Relaxed point defects in MgAsCuO4 (Cmcm)

Each is one defect in a periodic cell, named by the atoms that it adds and removes. Nearby atoms may have rearranged, and its site needn't be the most stable one. Unless it was free, the lattice is the bulk crystal's, which may come from another functional.

Li in place of one Mg atom (As32Cu32LiMg31O128, charge -1), relaxed in r2SCAN:
224
Lattice="11.1051 8.7283 0 11.1051 -8.7283 0 0 8.7283 -12.7033" pbc="T T T"
Li 11.095 0.003 -12.695
Mg 13.874 13.105 -12.702
O 11.104 2.052 -12.479
O 2.791 6.406 -12.457
O 8.332 6.401 -12.475
O 13.878 6.4 -12.475
O 19.417 6.406 -12.457
O 5.561 10.768 -12.476
O 11.105 10.77 -12.472
O 16.648 10.768 -12.476
Cu 8.377 1.631 -11.14
Cu 13.816 1.629 -11.141
As 11.105 3.051 -11.132
O 6.906 4.121 -11.116
O 9.753 4.14 -11.114
O 12.456 4.139 -11.113
O 15.304 4.121 -11.116
Cu 5.557 6.021 -11.114
Cu 11.104 6.02 -11.115
Cu 16.651 6.021 -11.114
As 2.787 7.412 -11.092
As 8.333 7.409 -11.116
As 13.878 7.408 -11.115
As 19.426 7.413 -11.093
O 4.16 8.467 -11.109
O 6.987 8.488 -11.117
O 9.683 8.486 -11.115
O 12.528 8.486 -11.115
O 15.224 8.487 -11.116
O 18.052 8.468 -11.109
Cu 8.329 10.389 -11.117
Cu 13.879 10.388 -11.117
As 5.547 11.773 -11.116
As 11.105 11.782 -11.114
As 16.663 11.772 -11.117
O 6.898 12.846 -11.115
O 9.749 12.844 -11.11
O 12.461 12.844 -11.109
O 15.312 12.846 -11.116
Cu 11.103 14.821 -11.123
O 1.477 8.504 -11.032
O 20.735 8.505 -11.037
O 11.104 2.06 -9.755
O 8.333 6.403 -9.753
O 13.877 6.403 -9.753
O 5.555 10.766 -9.756
O 11.105 10.768 -9.756
O 16.655 10.766 -9.756
O 2.81 6.38 -9.743
O 19.403 6.381 -9.744
Mg 11.106 0.01 -9.573
Mg 2.78 4.36 -9.528
Mg 8.337 4.356 -9.535
Mg 13.872 4.356 -9.535
Mg 5.55 8.726 -9.531
Mg 11.105 8.73 -9.526
Mg 16.66 8.726 -9.531
Mg 8.325 13.089 -9.528
O 11.105 -2.047 -9.295
O 8.322 2.318 -9.309
O 13.887 2.317 -9.31
O 5.567 6.685 -9.295
O 11.104 6.692 -9.297
O 16.643 6.685 -9.295
O 8.327 11.049 -9.298
O 13.882 11.048 -9.298
As 11.105 -3.053 -7.936
O 6.979 0.243 -7.939
O 9.679 0.24 -7.936
O 12.53 0.241 -7.936
O 15.231 0.243 -7.938
As 8.333 1.317 -7.945
As 13.877 1.317 -7.945
Cu 5.557 2.7 -7.942
Cu 11.106 2.701 -7.941
Cu 16.654 2.701 -7.942
O 1.35 4.597 -7.935
O 4.209 4.599 -7.932
O 6.907 4.603 -7.939
O 9.754 4.609 -7.937
O 12.455 4.609 -7.936
O 15.302 4.604 -7.939
O 18.001 4.598 -7.932
O 20.859 4.598 -7.935
As 5.556 5.678 -7.936
As 11.104 5.683 -7.938
As 16.654 5.678 -7.936
Cu 2.777 7.067 -7.942
Cu 8.332 7.063 -7.934
Cu 13.88 7.064 -7.934
Cu 19.435 7.067 -7.942
O 6.978 8.967 -7.939
O 9.679 8.968 -7.936
O 12.53 8.969 -7.936
O 15.231 8.967 -7.939
As 8.328 10.043 -7.938
As 13.881 10.043 -7.938
Cu 11.106 11.43 -7.942
O 11.105 -2.043 -6.577
O 8.328 2.327 -6.585
O 13.882 2.328 -6.585
O 5.554 6.688 -6.577
O 11.104 6.69 -6.578
O 16.656 6.688 -6.578
O 8.327 11.051 -6.578
O 13.883 11.051 -6.578
Mg 5.552 0.001 -6.351
Mg 11.105 -0.001 -6.363
Mg 2.775 4.365 -6.351
Mg 8.331 4.365 -6.351
Mg 13.878 4.365 -6.351
Mg 19.435 4.365 -6.351
Mg 5.553 8.729 -6.351
Mg 11.104 8.73 -6.338
O 8.327 -2.321 -6.124
O 13.883 -2.321 -6.124
O 5.554 2.042 -6.125
O 11.105 2.04 -6.125
O 16.656 2.042 -6.125
O 8.328 6.403 -6.117
O 13.881 6.403 -6.117
O 11.105 10.773 -6.124
Cu 11.104 -2.7 -4.76
As 8.33 -1.313 -4.765
As 13.882 -1.312 -4.765
O 6.98 -0.237 -4.764
O 9.681 -0.239 -4.766
O 12.531 -0.238 -4.766
O 15.232 -0.237 -4.763
Cu 2.774 1.663 -4.761
Cu 8.33 1.666 -4.768
Cu 13.879 1.667 -4.768
Cu 19.433 1.663 -4.761
As 11.106 3.046 -4.764
As 5.556 3.052 -4.766
As 16.654 3.052 -4.766
O 1.35 4.132 -4.766
O 4.209 4.132 -4.77
O 6.908 4.126 -4.763
O 9.755 4.121 -4.766
O 12.456 4.121 -4.766
O 15.303 4.127 -4.764
O 18.002 4.132 -4.77
O 20.86 4.133 -4.767
Cu 5.556 6.03 -4.76
Cu 11.104 6.03 -4.761
Cu 16.653 6.03 -4.76
As 8.334 7.413 -4.757
As 13.876 7.413 -4.757
O 6.979 8.488 -4.763
O 9.679 8.49 -4.766
O 12.531 8.491 -4.767
O 15.231 8.487 -4.764
As 11.105 11.784 -4.765
O 8.329 -2.319 -3.404
O 13.882 -2.318 -3.404
O 5.567 2.046 -3.407
O 11.106 2.038 -3.405
O 16.644 2.045 -3.407
O 8.323 6.412 -3.393
O 13.889 6.413 -3.393
O 11.104 10.778 -3.407
Mg 8.324 -4.358 -3.175
Mg 13.885 -4.358 -3.175
Mg 5.55 0.004 -3.171
Mg 11.105 -0.001 -3.175
Mg 16.66 0.004 -3.171
Mg 8.338 4.374 -3.167
Mg 13.872 4.374 -3.167
Mg 11.105 8.722 -3.127
O 2.809 2.351 -2.959
O 19.4 2.351 -2.959
O 5.556 -2.036 -2.947
O 11.105 -2.039 -2.945
O 16.655 -2.035 -2.946
O 8.332 2.326 -2.95
O 13.878 2.327 -2.95
O 11.105 6.67 -2.947
O 1.477 0.227 -1.671
O 20.731 0.227 -1.67
Cu 11.101 -6.092 -1.579
O 6.898 -4.116 -1.587
O 9.749 -4.115 -1.593
O 12.46 -4.116 -1.592
O 15.311 -4.115 -1.587
As 11.105 -3.054 -1.588
As 5.547 -3.042 -1.586
As 16.663 -3.043 -1.586
Cu 8.331 -1.659 -1.586
Cu 13.881 -1.659 -1.585
O 6.986 0.243 -1.586
O 9.682 0.243 -1.587
O 12.528 0.244 -1.587
O 15.223 0.242 -1.586
O 4.158 0.263 -1.594
O 18.05 0.265 -1.594
As 2.785 1.319 -1.611
As 8.332 1.321 -1.587
As 13.878 1.321 -1.587
As 19.423 1.319 -1.611
Cu 5.559 2.709 -1.588
Cu 11.106 2.71 -1.587
Cu 16.653 2.71 -1.588
O 6.905 4.609 -1.587
O 9.753 4.59 -1.59
O 12.456 4.589 -1.589
O 15.304 4.609 -1.587
As 11.105 5.679 -1.57
Cu 8.387 7.101 -1.562
Cu 13.836 7.101 -1.562
O 5.562 -2.038 -0.226
O 11.105 -2.041 -0.23
O 16.648 -2.038 -0.227
O 2.791 2.325 -0.246
O 8.331 2.329 -0.228
O 13.878 2.329 -0.228
O 19.418 2.325 -0.246
O 11.104 6.678 -0.223
Mg 8.335 -4.375 -0.001
Mg 13.875 -4.376 -0.001
Mg 5.545 0.001 0
Mg 11.105 0 0
Mg 16.665 0.001 0
Mg 8.335 4.377 0.001
